Relaxed structures from a DFT study of CH adsorbed on Cu(111)

They can include metastable forms and reference structures, such as a clean host or a free molecule. Learned potentials proposed many of the starting structures, and made any amorphous part.

A slab (CCu64H), relaxed in rev-vdW-DF2 with the first 32 atoms held:
66
Lattice="10.2041 0 0 -5.102 8.837 0 0 0 22.5" pbc="T T F"
Cu 1.276 0.736 6
Cu 3.826 0.736 6
Cu 6.378 0.736 6
Cu 8.929 0.736 6
Cu 0 2.946 6
Cu 2.551 2.946 6
Cu 5.102 2.946 6
Cu 7.653 2.946 6
Cu -1.276 5.155 6
Cu 1.275 5.155 6
Cu 3.826 5.155 6
Cu 6.378 5.155 6
Cu -2.551 7.364 6
Cu 0 7.364 6
Cu 2.551 7.364 6
Cu 5.102 7.364 6
Cu 0 0 8.083
Cu 2.551 0 8.083
Cu 5.102 0 8.083
Cu 7.653 0 8.083
Cu -1.276 2.209 8.083
Cu 1.275 2.209 8.083
Cu 3.826 2.209 8.083
Cu 6.378 2.209 8.083
Cu -2.551 4.418 8.083
Cu 0 4.418 8.083
Cu 2.551 4.418 8.083
Cu 5.102 4.418 8.083
Cu -3.827 6.628 8.083
Cu -1.276 6.628 8.083
Cu 1.276 6.628 8.083
Cu 3.826 6.628 8.083
Cu 5.072 1.492 10.141
Cu 3.801 3.697 10.136
Cu 6.346 3.698 10.141
Cu -3.861 8.12 10.147
Cu -0.025 1.482 10.155
Cu 2.509 1.488 10.166
Cu 7.644 1.478 10.166
Cu -1.3 3.693 10.151
Cu 1.247 3.695 10.155
Cu -2.585 5.913 10.152
Cu -0.028 5.908 10.152
Cu 2.526 5.909 10.155
Cu 5.067 5.92 10.166
Cu -1.311 8.119 10.152
Cu 1.254 8.116 10.151
Cu 3.806 8.117 10.155
Cu 3.804 0.764 12.205
Cu 6.326 0.763 12.206
Cu -0.035 2.986 12.215
Cu 2.529 2.985 12.203
Cu 5.065 2.967 12.214
Cu 7.604 2.977 12.206
Cu -1.314 5.177 12.214
Cu 1.234 5.179 12.213
Cu 3.782 5.154 12.203
Cu 6.342 5.16 12.205
Cu -2.585 7.384 12.215
Cu -0.038 7.387 12.214
Cu 2.498 7.374 12.215
Cu 1.289 0.804 12.295
Cu 8.852 0.78 12.313
Cu 5.051 7.318 12.295
C 10.196 0.005 13.432
H 10.184 0.011 14.531

A slab (CCu64H), relaxed in rev-vdW-DF2 with the first 32 atoms held:
66
Lattice="10.2041 0 0 -5.102 8.837 0 0 0 22.5" pbc="T T F"
Cu 1.276 0.736 6
Cu 3.826 0.736 6
Cu 6.378 0.736 6
Cu 8.929 0.736 6
Cu 0 2.946 6
Cu 2.551 2.946 6
Cu 5.102 2.946 6
Cu 7.653 2.946 6
Cu -1.276 5.155 6
Cu 1.275 5.155 6
Cu 3.826 5.155 6
Cu 6.378 5.155 6
Cu -2.551 7.364 6
Cu 0 7.364 6
Cu 2.551 7.364 6
Cu 5.102 7.364 6
Cu 0 0 8.083
Cu 2.551 0 8.083
Cu 5.102 0 8.083
Cu 7.653 0 8.083
Cu -1.276 2.209 8.083
Cu 1.275 2.209 8.083
Cu 3.826 2.209 8.083
Cu 6.378 2.209 8.083
Cu -2.551 4.418 8.083
Cu 0 4.418 8.083
Cu 2.551 4.418 8.083
Cu 5.102 4.418 8.083
Cu -3.827 6.628 8.083
Cu -1.276 6.628 8.083
Cu 1.276 6.628 8.083
Cu 3.826 6.628 8.083
Cu 5.064 1.485 10.148
Cu -1.309 3.696 10.145
Cu 3.802 3.696 10.146
Cu 6.348 3.708 10.148
Cu -3.855 8.117 10.13
Cu 1.246 8.123 10.145
Cu -0.014 1.482 10.162
Cu 2.514 1.49 10.164
Cu 7.636 1.483 10.152
Cu 1.248 3.699 10.153
Cu -2.581 5.922 10.16
Cu -0.031 5.909 10.151
Cu 2.523 5.907 10.153
Cu 5.069 5.915 10.164
Cu -1.317 8.111 10.16
Cu 3.812 8.108 10.162
Cu 3.807 0.775 12.218
Cu 6.339 0.758 12.21
Cu 8.882 0.763 12.227
Cu -0.044 2.985 12.205
Cu 2.516 2.992 12.202
Cu 5.066 2.966 12.206
Cu 7.615 2.969 12.21
Cu -1.308 5.172 12.207
Cu 1.232 5.18 12.226
Cu 3.769 5.162 12.202
Cu 6.335 5.152 12.218
Cu -0.031 7.383 12.207
Cu 2.495 7.383 12.205
Cu 1.253 0.833 12.31
Cu 5.007 7.335 12.311
Cu -2.565 7.372 12.3
C -3.9 8.143 13.438
H -3.881 8.132 14.538
